Relaxed surfaces of Cu2ZnSiTeS3 (P1)

Miller indices refer to the conventional cell with roughly a = 5.4 Å, b = 5.4 Å, c = 6.5 Å, alpha = 65.5°, beta = 65.5°, gamma = 90.0°. A slab's termination, or an adsorbate's site, needn't be the most stable one. Unless it was free, the lattice is the bulk crystal's, which may come from another functional.

A (20-1) slab (12 Cu, 18 S, 6 Si, 6 Te and 6 Zn atoms), relaxed in r2SCAN+rVV10 with the first 23 atoms held:
48
Lattice="5.4246 0 0 -0.0536 15.004 0 0 0 25.695" pbc="T T F"
S 1.515 1.921 10.845
Te 1.474 5.694 10.933
Cu 5.367 3.664 10.959
Zn 5.338 7.717 10.959
S 1.316 9.569 10.993
Si 0.11 11.348 11.041
S 1.317 13.103 11.008
Cu 2.93 9.469 12.618
S 4.234 11.334 12.747
Te 4.247 0.104 12.834
Zn 2.686 2.127 12.86
S 4.089 3.979 12.895
Si 2.883 5.758 12.942
S 4.09 7.513 12.909
Cu 2.662 13.078 12.861
Cu 0.278 3.878 14.519
S 1.582 5.744 14.648
Te 1.542 9.517 14.736
Si 0.231 0.167 14.843
S 1.439 1.922 14.811
Cu 0.01 7.487 14.762
Zn -0.019 11.54 14.762
S 1.383 13.392 14.796
Te 1.59 1.631 6.95
S 1.344 5.541 6.927
S 1.574 9.024 7
Zn 0.271 3.644 7.681
Si 0.72 7.363 7.752
Cu 2.766 5.683 8.727
Te 4.321 11.238 8.828
S 4.342 7.41 8.864
S 4.146 0.198 9.02
Cu 2.393 9.531 9.004
Si 2.804 1.858 9.076
S 3.972 3.714 9.14
Zn 3.037 13.297 9.538
Cu 0.212 0.068 10.72
Cu 3.298 1.959 16.096
Cu 3.175 13.421 16.056
Zn 3.14 5.509 16.279
S 4.528 0.104 16.622
S 4.102 7.704 16.681
S 4.06 11.453 16.726
Si 2.967 9.554 16.78
Te 4.669 3.829 17.096
Cu 0.393 8.3 17.809
Cu 0.365 10.803 17.831
S 1.937 9.558 18.665

A (20-1) slab (12 Cu, 18 S, 6 Si, 6 Te and 6 Zn atoms), relaxed in r2SCAN+rVV10 with the first 16 atoms held:
48
Lattice="5.4246 0 0 -0.0536 15.004 0 0 0 24.0914" pbc="T T F"
Cu 2.93 9.469 10.933
Te 4.247 0.104 11.149
S 4.234 11.334 11.062
Zn 2.686 2.127 11.175
S 4.089 3.979 11.21
S 4.09 7.513 11.225
Cu 2.662 13.078 11.176
Si 2.883 5.758 11.257
Cu 0.278 3.878 12.834
S 1.582 5.744 12.963
S 1.439 1.922 13.126
Cu 0.01 7.487 13.077
Te 1.542 9.517 13.051
Zn -0.019 11.54 13.077
S 1.383 13.392 13.111
Si 0.231 0.167 13.159
S 4.264 3.68 7.023
S 4.158 7.623 7.116
Te 4.327 11.33 7.117
S 4.139 0.249 7.226
Cu 3.47 5.625 7.659
Si 3.462 2.069 8.05
Cu 2.987 9.274 7.965
Zn 3.056 13.339 7.961
Cu 0.187 0.168 8.998
S 1.607 1.991 9.106
Cu 5.054 3.731 9.144
Zn 5.21 7.732 9.08
Te 1.439 5.665 9.197
S 1.301 9.561 9.339
Si 0.117 11.346 9.301
S 1.294 13.191 9.367
S 4.321 0.054 14.856
Te 4.217 3.924 14.927
Cu 2.796 1.775 14.974
Zn 2.725 6.099 15.003
S 4.205 7.821 15.002
S 4.132 11.437 15.049
Si 2.952 9.625 15.121
Cu 2.52 13.195 15.127
Cu 0.605 7.678 16.249
Cu 0.574 11.415 16.334
Si 0.677 3.934 16.434
Zn 0.532 0.077 16.456
S 1.76 9.507 16.836
S 1.597 2.165 16.967
S 1.489 5.767 17.005
Te 1.739 13.29 17.551

A (20-1) slab (18 Cu, 27 S, 9 Si, 9 Te and 9 Zn atoms), relaxed in r2SCAN+rVV10 with the first 32 atoms held:
72
Lattice="5.4246 0 0 -0.0536 15.004 0 0 0 31.3993" pbc="T T F"
Cu 2.93 9.469 12.618
S 4.234 11.334 12.747
Te 4.247 0.104 12.834
Zn 2.686 2.127 12.86
S 4.089 3.979 12.895
Si 2.883 5.758 12.942
S 4.09 7.513 12.909
Cu 2.662 13.078 12.861
Cu 0.278 3.878 14.519
S 1.582 5.744 14.648
Te 1.542 9.517 14.736
Si 0.231 0.167 14.843
S 1.439 1.922 14.811
Cu 0.01 7.487 14.762
Zn -0.019 11.54 14.762
S 1.383 13.392 14.796
Cu 2.998 13.292 16.421
S 4.355 0.153 16.549
Te 4.315 3.927 16.637
Cu 2.783 1.897 16.664
Zn 2.754 5.95 16.663
S 4.156 7.802 16.697
Si 2.951 9.581 16.745
S 4.158 11.335 16.712
Cu 0.346 7.701 18.322
S 1.65 9.566 18.451
Te 1.61 13.34 18.539
Zn 0.102 0.359 18.564
S 1.505 2.211 18.599
Si 0.299 3.99 18.646
S 1.506 5.745 18.614
Cu 0.078 11.31 18.565
Te 1.571 1.659 6.935
S 1.328 5.592 6.919
S 1.54 9.074 6.953
Zn 0.271 3.684 7.669
Si 0.705 7.42 7.741
Cu 2.767 5.723 8.706
Te 4.269 11.262 8.793
S 4.325 7.455 8.859
S 4.118 0.208 9.024
Cu 2.374 9.476 8.973
Si 2.791 1.881 9.057
S 3.957 3.738 9.114
Zn 2.99 13.315 9.573
Cu 0.202 0.104 10.702
S 1.5 1.956 10.825
Cu 5.34 3.682 10.927
Te 1.47 5.714 10.902
Zn 5.311 7.734 10.965
S 1.346 9.567 10.989
Si 0.084 11.332 10.973
S 1.277 13.139 11.041
S 4.354 3.882 20.337
Te 4.345 7.747 20.423
S 4.274 0.238 20.543
Cu 2.856 5.667 20.504
Zn 2.789 9.808 20.491
S 4.234 11.605 20.476
Cu 2.654 2.011 20.602
Si 3.028 13.434 20.603
Cu 0.721 0.242 21.823
Cu 0.595 11.641 21.752
Zn 0.499 3.672 21.942
S 1.869 13.347 22.349
S 1.476 5.894 22.366
S 1.447 9.662 22.446
Si 0.355 7.752 22.458
Te 1.948 2.077 23.068
Cu 3.211 6.483 23.467
Cu 3.177 8.987 23.531
S 4.751 7.736 24.344

A (20-1) slab (18 Cu, 27 S, 9 Si, 9 Te and 9 Zn atoms), relaxed in r2SCAN+rVV10 with the first 24 atoms held:
72
Lattice="5.4246 0 0 -0.0536 15.004 0 0 0 29.7958" pbc="T T F"
Cu 0.278 3.878 12.834
S 1.582 5.744 12.963
S 1.439 1.922 13.126
Cu 0.01 7.487 13.077
Te 1.542 9.517 13.051
Zn -0.019 11.54 13.077
S 1.383 13.392 13.111
Si 0.231 0.167 13.159
Cu 2.998 13.292 14.736
S 4.355 0.153 14.865
Cu 2.783 1.897 14.979
Te 4.315 3.927 14.952
Zn 2.754 5.95 14.978
S 4.156 7.802 15.013
S 4.158 11.335 15.027
Si 2.951 9.581 15.06
Cu 0.346 7.701 16.637
S 1.65 9.566 16.766
Zn 0.102 0.359 16.88
S 1.505 2.211 16.914
S 1.506 5.745 16.929
Cu 0.078 11.31 16.88
Te 1.61 13.34 16.854
Si 0.299 3.99 16.961
S 4.267 3.709 6.994
S 4.153 7.663 7.076
Te 4.341 11.36 7.092
S 4.15 0.293 7.229
Cu 3.477 5.66 7.621
Cu 2.99 9.308 7.949
Zn 3.079 13.374 7.949
Si 3.458 2.114 8.042
Cu 0.225 0.183 8.979
Zn 5.225 7.775 9.028
S 1.61 2.025 9.102
Cu 5.021 3.762 9.128
Te 1.427 5.687 9.141
S 1.317 9.59 9.344
Si 0.137 11.377 9.272
S 1.315 13.215 9.354
Cu 2.978 9.462 10.925
S 4.23 11.375 11.013
Te 4.253 0.155 11.115
Zn 2.652 2.169 11.201
S 4.104 3.986 11.202
Si 2.849 5.803 11.201
S 4.137 7.506 11.181
Cu 2.681 13.111 11.181
Cu 3.093 2.085 18.548
S 4.403 3.954 18.687
Cu 2.89 5.738 18.783
Te 4.404 7.78 18.75
S 4.256 0.14 18.852
Zn 2.777 9.768 18.855
S 4.257 11.599 18.883
Si 2.987 13.343 18.908
S 1.667 13.268 20.619
Te 1.624 2.13 20.652
Zn 0.141 4.307 20.722
S 1.621 6.034 20.688
Cu 0.136 14.993 20.689
Si 0.369 7.833 20.839
S 1.546 9.648 20.82
Cu 5.379 11.424 20.901
Cu 3.433 5.883 21.951
Cu 3.422 9.626 22.091
Si 3.505 2.146 22.163
Zn 3.312 13.297 22.211
S 4.596 7.703 22.547
S 4.434 0.384 22.698
S 4.324 3.983 22.719
Te 4.566 11.505 23.316
